Relaxed structures: Nb3Fe on amorphous SiO2

The learned potential PET-MAD made the oxide and the electrode by melting and quenching. DFT then relaxed the atoms toward forces of 0.1 eV/Å.

A periodic stack of oxide and electrode (Fe19Nb55O68Si34), relaxed in r2SCAN:
176
Lattice="10.5 0 0 0 10.5 0 0 0 25.7056" pbc="T T T"
Si 5.47 1.716 0.04
O 4.072 2.501 0.086
O 3.872 8.184 0.115
O 5.13 0.13 0.16
Si 2.264 7.906 0.205
O 1.789 6.36 0.414
O 6.47 8.405 0.411
O 8.814 9.739 0.434
O 8.401 3.888 0.522
Si 5.037 9.117 0.735
Si 2.859 3.098 0.938
O 6.518 2.133 1.207
Si 7.855 8.701 1.196
O 1.756 8.933 1.342
O 8.717 7.329 1.449
Si 7.902 2.84 1.693
O 2.137 1.935 1.782
O 9.002 1.675 2.021
O 3.466 4.182 1.971
O 4.856 9.193 2.364
O 7.427 9.19 2.688
O 0.026 10.004 2.844
Si 1.547 9.374 2.897
Si 8.928 6.838 2.953
O 7.597 3.599 3.112
Si 9.771 0.897 3.239
O 9.921 5.526 3.22
Si 1.974 1.701 3.379
O 2.411 0.125 3.537
Si 6.002 9.453 3.483
Si 3.681 4.122 3.569
O 2.008 8.012 3.68
O 0.429 1.881 3.805
O 7.523 6.602 3.753
O 5.15 3.609 3.928
O 6.158 0.496 3.968
O 3.407 5.636 4.057
O 9.808 7.721 4.063
O 2.755 2.896 4.169
Si 6.657 3.596 4.449
O 8.773 0.613 4.465
Si 10.293 6.258 4.672
Si 2.601 6.89 4.698
O 5.748 8.67 4.866
Si 7.306 0.811 5.079
O 1.247 6.094 5.307
Si 7.617 6.209 5.342
O 7.051 2.361 5.43
O 6.775 4.859 5.455
O 9.171 5.844 5.764
O 3.355 7.541 5.908
O 7.153 7.335 6.416
O 7.227 10.252 6.35
Si 6.137 8.826 6.516
Nb 3.216 2.49 7.657
Nb 1.361 5.532 7.738
Nb 3.346 7.461 7.894
Nb 3.94 0.251 8.068
Nb 10.24 2.586 8.122
Nb 9.254 9.783 8.259
Nb 6.143 6.632 8.384
Fe 5.21 8.817 8.541
Nb 6.788 0.553 8.638
Nb 9.21 7.142 8.7
Fe 0.85 8.332 8.669
Nb 1.197 0.791 8.971
Fe 1.811 3.677 9.033
Nb 7.141 3.494 9.165
Nb 4.084 4.857 9.181
Fe 5.193 2.237 9.275
Nb 9.678 4.682 9.651
Nb 2.685 9.286 10.035
Fe 7.033 5.658 10.23
Nb 1.406 6.466 10.152
Nb 9.134 1.263 10.321
Nb 7.35 8.651 10.368
Fe 5.068 10.258 10.601
Nb 3.494 1.785 10.761
Nb 10.231 9.014 10.778
Nb 4.514 7.373 10.96
Nb 0.797 3.094 11.064
Fe 9.136 6.532 11.299
Nb 6.648 1.366 11.48
Nb 5.367 3.947 11.524
Nb 8.32 3.82 11.946
Nb 1.314 0.491 11.954
Nb 2.992 5.118 11.953
Nb 6.453 6.349 12.509
Fe 8.781 10.254 12.508
Nb 1.499 7.67 12.646
Nb 6.207 9.244 12.857
Nb 3.46 9.671 12.905
Nb 0.035 5.188 13.085
Nb 8.758 7.879 13.148
Nb 10.166 2.029 13.359
Nb 2.516 2.952 13.45
Fe 6.676 3.488 13.649
Fe 4.141 7.427 13.632
Nb 4.985 1.731 13.753
Nb 0.158 9.702 14.204
Nb 7.574 0.945 14.488
Nb 4.882 4.887 14.518
Nb 2.124 5.867 14.709
Fe 9.009 3.374 14.807
Nb 8.021 5.625 14.767
Fe 6.372 7.405 14.957
Fe 10.447 7.341 15.137
Nb 2.306 0.707 15.176
Fe 2.261 8.499 15.181
Fe 1.042 3.322 15.384
Nb 5.024 9.595 15.35
Fe 3.65 3.143 15.741
Nb 8.148 9.08 15.69
Nb 9.886 1.357 16.101
Nb 6.819 3.132 16.08
Fe 5.03 1.359 16.29
Nb 4.018 7.041 16.339
Nb 10.246 4.877 16.394
Fe 6.279 5.787 16.749
Fe 2.495 4.936 16.793
Nb 8.718 7.024 17.194
Nb 1.351 7.247 17.245
Nb 0.219 9.507 17.165
Nb 2.156 2.107 17.283
Nb 6.851 0.381 17.391
Nb 3.307 9.659 17.505
Nb 4.757 4.498 17.626
Nb 6.185 8.06 17.675
O 2.965 0.874 18.922
O 7.705 0.911 19.677
Si 4.541 9.169 19.799
O 9.947 9.74 19.791
O 4.763 5.058 19.937
O 5.481 7.695 20.042
O 5.484 0.052 20.231
O 2.966 3.12 20.175
O 5.605 2.716 20.261
Si 2.729 1.516 20.366
Si 8.528 10.254 20.521
Si 6.368 1.343 20.604
Si 4.375 3.665 20.744
O 1.223 1.151 20.812
Si 5.205 6.345 20.895
Si 0.294 10.393 21.098
O 3.705 9.136 21.26
O 7.516 9.216 21.259
O 9.403 0.47 21.726
O 3.688 1.196 21.66
O 6.443 5.757 21.828
O 3.924 6.475 21.913
O 7.074 1.627 22.055
O 0.945 9.287 22.07
O 4.169 3.939 22.319
Si 3.99 10.258 22.388
Si 6.859 9.158 22.774
O 5.528 10.111 22.947
Si 3.8 5.339 23.082
O 6.284 7.758 23.264
Si 6.444 6.172 23.439
Si 7.499 2.149 23.538
O 8.293 3.563 23.542
Si 1.399 9.535 23.615
O 2.873 10.224 23.584
O 2.335 5.351 23.75
O 8.151 9.385 23.703
O 5.059 5.592 24.099
O 6.096 2.175 24.334
O 0.176 10.336 24.329
O 7.71 5.826 24.39
O 8.501 1.276 24.461
O 1.584 8.189 24.465
Si 9.085 10.3 24.64
O 10.261 5.101 24.715
Si 8.708 4.576 24.762
Si 1.362 5.182 25.058
O 1.745 3.759 25.702

A periodic stack of oxide and electrode (Fe19Nb55O68Si34), relaxed in r2SCAN:
176
Lattice="10.5 0 0 0 10.5 0 0 0 26.7385" pbc="T T T"
O 3.759 0.64 0.149
O 1.317 6.216 0.187
O 2.758 4.055 0.546
O 10.072 8.005 1.048
O 5.179 9.11 0.962
O 7.81 9.409 1.082
Si 6.574 8.359 1.166
Si 4.173 10.263 1.422
O 10.066 0.168 1.538
Si 0.517 6.762 1.498
O 1.699 1.845 1.736
Si 9.289 9.269 1.7
Si 2.5 3.264 1.944
O 2.881 9.491 2.028
O 10.108 5.537 2.092
Si 0.25 1.393 2.345
O 9.903 2.794 2.427
O 4.936 0.653 2.544
O 6.508 7.614 2.621
O 3.882 2.996 2.711
O 1.491 7.352 2.675
O 1.588 4.152 2.951
Si 10.468 4.226 2.998
Si 2.696 8.33 3.15
O 4.018 7.404 3.324
O 9.011 8.969 3.258
Si 4.486 1.789 3.61
O 0.447 0.772 3.838
Si 5.498 7.695 3.925
O 5.676 2.423 4.491
O 9.965 4.392 4.521
O 3.388 1.133 4.596
O 9.017 6.72 4.644
O 2.449 9.101 4.555
O 7.369 4.426 4.721
Si 9.005 8.319 4.698
O 5.545 9.062 4.836
Si 8.726 5.205 5.193
O 5.987 6.794 5.22
Si 0.098 0.283 5.327
Si 6.433 3.373 5.545
O 10.213 9.158 5.458
Si 2.884 10.374 5.482
O 7.843 8.721 5.758
O 9.425 1.197 5.901
O 1.467 0.367 6.207
Si 6.257 8.227 6.207
O 7.37 2.468 6.547
O 5.503 4.12 6.692
O 3.872 10.036 6.675
O 8.68 5.199 6.81
Si 8.628 1.566 7.329
Nb 9.19 8.758 7.594
Nb 4.727 6.016 7.946
Nb 7.353 4.125 8.249
Nb 4.454 3.134 8.444
Nb 3.93 9.448 8.53
Nb 9.8 5.644 8.552
Nb 1.366 4.05 8.655
Nb 1.817 7.138 8.671
Nb 1.168 10.221 8.779
Nb 6.639 7.954 8.977
Fe 8.803 10.431 8.954
Nb 6.521 0.602 9.296
Nb 9.207 2.538 9.653
Fe 5.973 5.574 9.749
Fe 4.275 1.047 9.943
Nb 9.506 7.925 10.047
Nb 3.339 4.718 10.303
Fe 1.714 8.598 10.407
Nb 2.218 2.03 10.483
Nb 6.005 3.062 10.622
Nb 4.13 7.318 10.603
Fe 5.419 9.345 10.679
Fe 0.386 3.874 10.784
Nb 8.319 5.097 10.941
Nb 10.443 0.404 11.017
Nb 0.931 6.243 11.124
Fe 7.838 1.379 11.292
Nb 7.737 9.494 11.542
Nb 3.099 10.063 11.79
Fe 6.776 7.134 11.858
Fe 5.608 0.673 12.103
Fe 9.177 6.993 12.35
Nb 5.378 5.2 12.493
Nb 4.075 2.428 12.691
Nb 0.388 8.77 12.719
Nb 9.323 2.654 12.831
Nb 1.923 4.107 12.837
Fe 6.854 3.103 13.037
Fe 10.183 4.948 12.959
Nb 3.01 7.11 13.053
Fe 9.281 0.109 13.233
Nb 5.359 8.663 13.242
Nb 1.434 1.106 13.543
Nb 6.976 0.702 14.063
Nb 8.117 5.4 14.152
Nb 8.137 8.365 14.192
Fe 2.235 9.334 14.504
Nb 0.511 6.722 14.6
Nb 4.15 0.381 14.822
Fe 9.869 1.263 15.009
Nb 5.515 3.338 15.046
Nb 0.498 3.503 15.146
Nb 5.893 6.498 15.133
Fe 10.332 9.352 15.181
Fe 2.94 2.76 15.271
Nb 2.988 5.143 15.283
Nb 8.251 2.913 15.709
Fe 6.21 9.08 15.85
Nb 3.608 7.819 15.874
Nb 1.395 0.825 16.438
Nb 8.671 10.405 16.579
Nb 10.269 5.46 16.791
Nb 8.446 7.46 16.825
Nb 6.298 1.265 16.985
Nb 0.891 8.456 16.965
Nb 7.315 5 17.119
Fe 9.937 2.431 17.253
Nb 4.577 4.505 17.34
Nb 4.131 9.797 17.429
Nb 3.748 1.929 17.531
Nb 1.688 3.705 17.774
Nb 2.424 6.317 17.836
Nb 5.666 7.043 18.156
Nb 6.724 9.336 18.469
O 0.349 3.313 19.554
Si 3.801 2.463 20.226
O 8.475 4.627 20.239
O 5.965 6.092 20.313
O 6.331 9.787 20.383
Si 10.041 4.38 20.61
O 0.215 0.78 20.776
O 4.465 3.898 20.793
O 0.086 8.496 20.751
Si 0.775 2.288 20.903
O 4.734 1.361 21.012
Si 7.47 5.7 20.973
O 0.189 5.821 21.014
O 2.348 2.379 21.116
O 8.372 6.984 21.325
Si 5.439 -0.001 21.506
Si 5.189 5.092 21.529
Si 9.988 7.198 21.542
Si 0.222 9.894 21.617
O 10.347 3.309 21.812
O 4.24 9.502 22.045
O 6.696 4.885 22.176
O 1.607 9.81 22.451
O 9.367 9.842 22.549
O 4.193 5.745 22.6
O 6.394 0.362 22.786
Si 3.018 9.329 23.087
O 10.179 7.509 23.15
O 2.89 7.774 23.537
Si 9.281 8.745 23.78
O 0.09 1.673 23.866
Si 3.89 6.581 23.968
O 7.889 8.016 24.171
Si 6.452 0.563 24.378
O 5.317 7.196 24.44
O 3.307 10.155 24.442
O 7.946 1.133 24.778
Si 9.554 0.88 24.929
O 5.183 1.491 24.853
O 9.769 9.737 25.001
O 2.49 2.008 25.106
Si 0.924 2.422 25.113
O 3.166 5.645 25.1
Si 6.53 8.058 25.072
O 6.189 9.641 25.133
Si 3.703 0.953 25.31
O 1.002 4.042 25.33
Si 2.073 5.003 26.137
O 10.335 1.701 26.158
O 6.757 7.445 26.569

A periodic stack of oxide and electrode (Fe19Nb55O68Si34), relaxed in r2SCAN:
176
Lattice="10.5 0 0 0 10.5 0 0 0 26.9558" pbc="T T T"
Si 3.183 5.115 0.1
O 0.889 1.753 0.27
Si 1.731 9.251 0.5
O 1.63 5.205 0.618
Si 0.561 6.436 0.726
O 1.371 7.793 1.04
O 4.098 4.322 1.192
O 6.633 8.423 1.209
Si 4.311 2.701 1.251
Si 1.515 1.395 1.735
O 1.793 10.292 1.736
O 2.939 2.128 1.891
O 9.964 6.374 1.915
O 5.555 2.18 2.128
O 7.324 0.167 2.5
Si 7.069 9.048 2.638
O 0.442 1.826 2.875
O 8.496 8.336 3.101
Si 6.519 1.419 3.182
Si 9.614 7.146 3.305
O 5.748 8.865 3.612
O 7.492 2.575 3.811
O 0.565 7.466 4.062
O 8.899 6.041 4.25
O 5.726 0.743 4.423
Si 0.324 2.37 4.402
O 0.113 3.989 4.407
O 3.336 10.392 4.492
Si 4.895 9.845 4.645
O 2.494 5.574 4.931
O 1.701 1.958 5.093
O 9.49 1.84 5.247
Si 9.718 5.062 5.228
Si 8.074 2.675 5.328
Si 1.473 6.806 5.292
O 4.782 4.024 5.452
Si 2.754 0.874 5.688
O 8.527 4.176 5.95
Si 3.742 5.189 5.966
O 0.203 6.032 6.149
O 4.575 6.563 6.101
O 4.807 9.127 6.094
O 2.32 7.85 6.178
O 4.043 1.698 6.267
O 6.815 2.269 6.28
Si 5.208 2.845 6.538
Si 3.94 7.893 6.886
O 2.045 0.189 6.95
O 3.106 4.67 7.395
Nb 8.126 4.809 8.333
Nb 10.048 7.001 8.424
Nb 3.667 2.883 8.643
Nb 9.483 1.704 8.743
Nb 6.739 2.602 8.704
Nb 1.829 0.644 8.872
Fe 6.527 7.192 8.852
Nb 7.755 9.144 8.902
Fe 4.274 7.585 9.128
Nb 4.662 10.48 9.095
Nb 2.775 5.681 9.311
Nb 10.363 4.412 9.892
Nb 5.683 5.197 10.105
Nb 10.063 9.507 10.105
Nb 2.572 8.756 10.226
Fe 0.776 6.796 10.326
Fe 5.132 2.832 10.499
Nb 8.315 6.64 10.481
Nb 7.245 0.722 10.594
Fe 10.151 1.597 10.716
Nb 2.018 2.942 10.776
Nb 5.704 8.507 10.972
Nb 8.237 3.624 11.222
Nb 4.141 0.932 11.536
Nb 3.65 6.791 11.821
Fe 1.642 5.005 12.09
Nb 8.131 8.736 12.08
Nb 1.347 0.482 12.19
Nb 0.494 8.282 12.408
Fe 10.433 3.158 12.473
Nb 4.035 4.152 12.578
Nb 9.67 5.731 12.744
Nb 6.371 2.59 12.824
Nb 9.153 0.864 12.91
Nb 6.697 5.762 12.859
Fe 2.233 2.647 13.191
Nb 3.377 9.278 13.24
Nb 6.36 10.444 13.466
Nb 1.78 6.53 13.975
Fe 4.419 1.652 14.145
Nb 5.738 8.123 14.061
Fe 0.669 4.282 14.328
Fe 0.373 9.873 14.349
Nb 8.596 3.464 14.502
Fe 0.338 1.958 14.636
Nb 8.91 8.54 14.767
Nb 4.275 6.061 14.914
Nb 2.377 0.525 15.212
Nb 5.783 3.805 15.268
Fe 8.659 1.006 15.416
Nb 2.802 3.514 15.425
Fe 6.462 1.472 15.525
Fe 3.078 8.209 15.455
Nb 9.96 5.89 15.715
Nb 7.122 6.479 15.705
Fe 4.736 10.132 15.721
Fe 1.979 5.635 16.416
Nb 0.983 8.198 16.471
Nb 7.106 9.588 16.478
Nb 10.384 3.237 16.826
Fe 5.006 7.908 16.769
Nb 10.234 0.238 16.918
Nb 4.423 1.725 17.089
Fe 1.952 1.842 17.142
Nb 7.456 2.224 17.442
Nb 4.96 4.907 17.48
Nb 8.113 4.876 17.538
Nb 9.067 7.863 17.624
Nb 2.888 9.709 17.72
Nb 2.225 4.124 18.232
Nb 3.38 7.086 18.15
Nb 6.45 7.247 18.427
Nb 0.338 6.13 18.5
Nb 5.41 9.902 18.551
O 6.439 1.451 19.19
Si 9.98 0.672 19.591
O 0.074 2.138 20.228
O 0.502 9.997 20.335
O 8.573 0.618 20.565
Si 7.019 1.002 20.64
O 0.701 7.134 20.638
O 1.208 4.499 20.855
O 6.07 10.117 20.861
Si 0.499 8.712 21.281
Si 0.437 3.096 21.42
Si 1.305 5.944 21.642
O 9.531 8.613 21.929
O 6.675 1.931 21.961
O 2.787 6.415 22.096
O 4.406 8.501 22.211
Si 5.704 9.435 22.32
O 1.479 2.37 22.442
O 9.701 3.65 22.361
O 1.731 8.766 22.361
Si 3.034 7.882 22.795
O 7.005 8.577 22.773
O 0.394 5.853 22.975
Si 8.569 8.789 23.189
O 5.384 0.168 23.334
Si 6.063 1.658 23.453
Si 10.103 4.589 23.644
O 8.72 10.256 23.844
O 5.074 2.82 24.014
Si 1.363 2.328 24.055
O 9.049 7.724 24.277
O 3.151 7.75 24.401
O 0.656 3.725 24.532
O 0.48 1.11 24.605
O 8.894 5.15 24.561
O 7.129 1.568 24.666
O 2.783 2.037 24.721
Si 8.045 0.359 25.193
Si 4.029 2.883 25.261
Si 8.947 6.572 25.375
O 3.455 4.358 25.631
O 5.395 8.117 25.746
Si 3.815 7.919 25.872
O 7.356 9.639 25.97
Si 0.147 0.792 26.149
O 9.061 0.988 26.272
O 10.287 6.534 26.271
O 7.659 6.932 26.283
O 0.559 9.755 26.453
Si 6.771 8.271 26.566
O 3.132 9.171 26.643
O 4.558 2.226 26.657
O 3.64 6.625 26.808

A periodic stack of oxide and electrode (Fe19Nb55O68Si34), relaxed in r2SCAN:
176
Lattice="10.5 0 0 0 10.5 0 0 0 26.3871" pbc="T T T"
Si 1.741 2.454 0.057
Si 7.74 4.275 0.412
O 3.651 8.875 0.411
O 6.419 5.205 0.472
O 0.407 2.974 0.859
Si 4.886 5.566 0.871
O 2.926 2.302 1.13
O 9.053 4.926 1.09
O 7.462 2.903 1.209
O 9.026 9.464 1.187
O 1.086 5.369 1.645
Si 10.397 4.272 1.709
O 4.773 6.928 1.743
O 4.285 4.432 1.839
Si 3.72 8.145 1.887
Si 3.91 2.929 2.237
O 5.277 2.073 2.29
O 2.251 7.618 2.299
O 10.1 7.381 2.407
Si 6.749 2.639 2.617
Si 1.026 6.652 2.644
Si 9.402 8.824 2.617
O 4.167 9.149 3.058
O 10.111 4.021 3.314
O 7.654 1.573 3.441
O 8.004 8.846 3.415
O 0.01 9.656 3.436
O 6.633 4.026 3.527
O 3.253 2.959 3.713
O 1.599 1.017 4.093
O 1.064 6.027 4.159
O 5.25 0.532 4.481
Si 4.713 9.491 4.536
Si 0.432 0.052 4.697
Si 0.278 4.689 4.669
Si 2.234 2.327 4.779
Si 8.327 1.685 4.916
Si 7.557 8.357 4.895
O 5.913 8.457 4.923
O 9.771 1.124 5.021
O 8.246 6.889 5.024
Si 6.808 3.954 5.151
O 8.251 3.235 5.348
O 1.248 3.528 5.262
O 5.61 2.958 5.651
O 3.557 9.58 5.689
Si 5.761 1.352 5.765
O 7.32 1.004 6.007
O 9.852 5.124 5.975
O 6.893 5.226 6.141
O 8.198 9.171 6.101
O 0.765 9.797 6.067
O 2.808 1.757 6.204
Si 8.488 6.079 6.442
Si 3.297 0.229 6.894
O 4.949 0.772 7.014
Nb 7.911 9.811 7.961
Nb 0.613 9.783 8.079
Nb 6.313 5.845 8.228
Nb 1.747 2.49 8.268
Nb 10.235 4.649 8.341
Nb 9.575 1.749 8.917
Fe 2.621 0.066 8.952
Nb 5.217 0.668 9.137
Nb 4.771 3.841 9.125
Nb 8.529 6.722 9.145
Nb 3.314 8.354 9.055
Nb 2.322 5.351 9.421
Fe 4.546 6.51 9.687
Fe 7.376 0.955 9.756
Nb 7.833 3.858 9.842
Fe 3.143 2.369 10.065
Nb 6.129 8.643 10.076
Nb 9.201 9.559 10.185
Nb 0.38 6.966 10.738
Nb 1.079 0.813 10.806
Nb 0.586 3.65 10.825
Fe 1.768 9.017 10.864
Fe 3.721 4.613 11.271
Nb 5.75 2.467 11.408
Fe 9.225 5.214 11.378
Nb 5.932 5.607 11.37
Nb 4.028 10.481 11.364
Nb 8.939 1.797 11.835
Nb 3.516 7.46 11.849
Nb 7.89 7.557 11.909
Fe 7.433 10.364 11.945
Fe 1.421 5.428 12.413
Nb 2.755 2.654 12.5
Nb 10.2 9.332 12.555
Fe 0.63 1.599 13.185
Nb 7.68 4.295 13.174
Fe 1.531 7.636 13.232
Fe 5.253 3.812 13.383
Nb 5.322 9.368 13.533
Nb 2.424 10.029 13.46
Nb 9.654 6.816 13.742
Nb 6.736 1.45 13.813
Nb 10.326 3.889 13.825
Nb 3.702 5.412 13.949
Fe 7.691 8.966 13.99
Nb 6.445 6.573 14.333
Nb 9.369 0.297 14.55
Fe 2.002 3.701 14.5
Nb 4.213 1.66 14.645
Fe 3.389 7.756 14.815
Nb 1.42 6.044 15.449
Nb 1.483 1.472 15.662
Nb 8.598 2.481 15.758
Nb 8.7 5.381 15.786
Fe 5.816 8.471 15.752
Nb 0.785 9.05 15.77
Nb 5.941 3.92 15.854
Nb 6.552 0.365 16.208
Nb 8.424 8.394 16.25
Nb 3.654 9.73 16.158
Nb 3.086 3.801 16.661
Nb 4.205 6.451 16.841
Fe 6.667 6.465 16.943
Nb 0.215 3.801 16.954
Fe 10.325 6.827 17.124
Nb 9.549 0.446 17.37
Fe 7.713 4.016 17.45
Nb 4.209 1.507 17.471
Nb 2.314 8.019 17.83
Nb 5.988 8.544 17.962
Nb 1.726 0.633 18.366
Nb 1.576 5.49 18.414
Nb 8.423 6.471 18.482
Nb 0.064 8.954 18.68
Si 3.781 3.874 19.051
O 7.584 4.76 19.261
O 5.041 4.029 20.131
O 2.308 4.147 20.115
O 1.509 1.597 20.182
Si 6.581 4.357 20.455
O 10.2 3.471 20.79
Si 1.32 3.035 20.859
O 7.403 3.073 21.044
O 0.05 9.226 21.044
O 9.18 1.096 21.218
O 8.677 7.186 21.399
Si 8.917 2.69 21.454
O 6.531 5.631 21.5
Si 10.021 0.025 22.042
Si 9.775 8.155 22.091
Si 7.528 6.5 22.397
O 1.671 3.103 22.464
O 9.085 9.435 22.86
O 0.571 0.621 23.123
O 8.915 2.902 23.055
O 0.224 7.359 23.12
O 6.87 7.729 23.221
O 8.327 5.536 23.388
O 2.624 5.252 23.588
Si 1.596 4.011 23.789
Si 9.008 4.205 23.989
O 0.084 4.501 24.132
O 3.469 7.611 24.36
O 5.131 9.572 24.411
Si 6.47 8.591 24.537
Si 0.718 0.16 24.697
Si 0.542 7.739 24.694
O 1.321 9.165 24.687
Si 2.889 6.198 24.866
O 2.121 3.406 25.199
O 8.17 3.871 25.308
O 7.563 9.446 25.299
O 9.767 0.156 25.385
O 1.414 6.613 25.438
Si 4.341 8.504 25.381
O 9.669 7.958 25.509
O 5.728 7.621 25.635
O 1.615 1.037 25.681
O 3.876 5.597 25.982
Si 9.002 9.373 25.98

A periodic stack of oxide and electrode (Fe19Nb55O68Si34), relaxed in r2SCAN:
176
Lattice="10.5 0 0 0 10.5 0 0 0 26.8516" pbc="T T T"
O 5.706 4.483 0.109
Si 0.585 0.35 0.225
Si 0.784 6.064 0.504
O 1.303 1.731 0.775
Si 0.481 3.149 0.774
O 4.355 8.373 0.803
O 7.292 9.914 0.807
O 1.193 4.574 1.018
O 0.726 9.667 1.313
Si 5.644 5.207 1.544
O 0.22 7.039 1.676
O 4.215 5.941 1.754
O 6.963 6.212 1.774
O 9.858 3.083 1.939
Si 3.892 7.516 2.085
Si 0.863 8.397 2.316
Si 7.458 10.248 2.381
O 2.406 7.955 2.522
O 9.022 0.078 2.649
O 6.546 1.074 2.777
O 6.101 4.34 2.904
Si 7.293 5.471 3.223
O 7.096 8.948 3.311
O 4.763 7.865 3.381
Si 9.652 3.511 3.476
O 8.753 4.865 3.515
O 0.13 8.859 3.7
Si 9.924 10.319 3.984
Si 6.005 1.533 4.246
O 8.976 2.286 4.229
Si 6.144 7.959 4.183
O 0.674 0.848 4.275
O 0.561 3.571 4.329
O 4.453 2.05 4.424
O 6.917 6.537 4.383
O 6.018 0.1 4.995
O 8.894 0.019 5.244
Si 0.718 2.189 5.214
O 6.951 2.365 5.274
Si 8.478 1.588 5.694
O 5.6 8.305 5.718
Si 3.674 1.607 5.799
O 2.192 2.221 5.914
O 3.655 10.464 5.935
Si 5.152 9.811 6.069
O 10.06 2.09 6.439
O 4.601 2.164 7.082
O 7.746 1.217 7.202
O 5.671 10.338 7.532
Si 6.163 1.527 7.89
Nb 5.564 4.087 8.043
Nb 0.117 1.957 8.785
Nb 8.338 0.215 9.042
Nb 9.436 7.317 9.195
Nb 3.532 2.784 9.402
Nb 3.558 5.663 9.356
Fe 10.239 9.544 9.377
Nb 6.107 7.157 9.648
Nb 5.613 9.897 9.605
Nb 0.784 4.565 9.668
Nb 8.272 4.777 9.88
Nb 1.992 10.295 10.053
Fe 5.796 4.838 10.18
Fe 3.895 8.553 10.153
Nb 6.356 2.247 10.35
Fe 8.905 2.416 10.277
Nb 1.643 7.406 10.278
Fe 2.056 2.169 11.173
Nb 8.132 8.469 11.174
Nb 9.937 0.53 11.394
Fe 4.051 6.524 11.447
Fe 0.294 8.755 11.556
Nb 4.002 0.704 11.678
Nb 9.84 6.128 11.83
Nb 4.405 3.742 11.919
Nb 0.067 3.224 11.993
Fe 5.346 8.552 12.062
Nb 6.84 0.084 12.246
Nb 2.176 5.146 12.151
Nb 6.418 6.286 12.443
Fe 2.929 8.646 12.36
Nb 7.85 4.079 12.484
Fe 8.325 1.74 12.876
Nb 1.61 10.444 13.229
Nb 1.06 7.426 13.513
Nb 5.772 2.152 13.656
Nb 9.241 9.409 13.7
Fe 8.457 6.681 13.817
Nb 2.668 2.541 13.948
Fe 10.474 4.686 13.95
Nb 4.081 7.028 14.001
Nb 6.622 8.594 14.218
Nb 10.05 1.742 14.487
Nb 4.264 10.166 14.489
Nb 4.79 4.285 14.849
Nb 8.315 4.007 15.179
Nb 2.111 5.274 15.204
Fe 0.158 9.425 15.362
Nb 7.376 0.868 15.528
Nb 10.056 6.593 15.677
Nb 6.618 6.14 15.77
Nb 2.329 8.259 15.923
Nb 1.794 0.803 16.041
Fe 4.551 1.665 16.01
Fe 5.037 8.06 16.184
Nb 8.249 8.627 16.439
Fe 6.458 3.209 16.572
Nb 0.321 3.58 16.56
Fe 3.924 6.022 16.781
Fe 5.957 10.137 16.9
Fe 9.766 0.684 16.953
Nb 3.21 3.197 17.087
Nb 3.563 10.141 17.55
Nb 8.529 2.609 17.809
Nb 0.313 8.892 17.752
Nb 8.641 5.984 17.892
Nb 1.172 5.954 17.954
Nb 5.654 1.606 18.121
Nb 5.665 4.812 18.056
Nb 6.323 8.035 18.156
Nb 0.962 1.319 18.522
Nb 3.474 7.406 18.469
Nb 8.283 0.01 18.726
Si 0.013 3.983 19.136
O 7.142 5.193 19.547
Nb 8.825 8.198 19.5
O 2.074 6.637 19.782
O 8.96 3.456 19.87
O 1.074 2.965 20.055
Si 7.881 4.38 20.762
O 2.021 0.838 21.122
Si 9.398 0.358 21.333
Si 1.93 6.896 21.374
O 8.633 7.724 21.41
Si 1.19 2.24 21.523
O 2.361 8.484 21.493
O 6.763 3.615 21.671
O 8.806 5.171 21.809
O 0.064 9.723 21.777
O 10.212 1.747 21.909
Si 1.659 9.902 21.909
O 2.965 5.798 22.009
O 0.487 6.613 22.01
Si 9.377 6.622 22.283
O 8.181 0.212 22.442
O 1.885 3.305 22.528
O 4.398 3.717 22.89
Si 2.959 4.47 22.959
Si 5.967 3.315 23.075
O 6.271 1.754 23.429
O 2.19 10.236 23.392
Si 7.655 0.943 23.767
O 9.123 6.78 23.869
O 8.81 1.969 24.304
O 6.447 4.169 24.357
O 2.548 5.116 24.416
O 1.94 7.848 24.488
Si 2.274 9.439 24.782
O 7.443 10.45 25.023
Si 2.683 6.548 25.176
O 4.247 6.916 25.339
O 3.774 9.503 25.389
Si 8.927 6.733 25.464
O 6.199 8.416 25.807
O 1.261 10.222 25.754
Si 9.074 2.224 25.871
Si 6.932 4.332 25.887
O 7.749 5.717 25.89
O 8.714 8.253 26.029
O 10.305 3.237 26.148
O 10.244 6.097 26.14
Si 4.647 8.315 26.068
Si 7.481 9.308 26.166
O 7.742 3.007 26.401
O 9.563 0.844 26.65
O 2.168 6.584 26.713
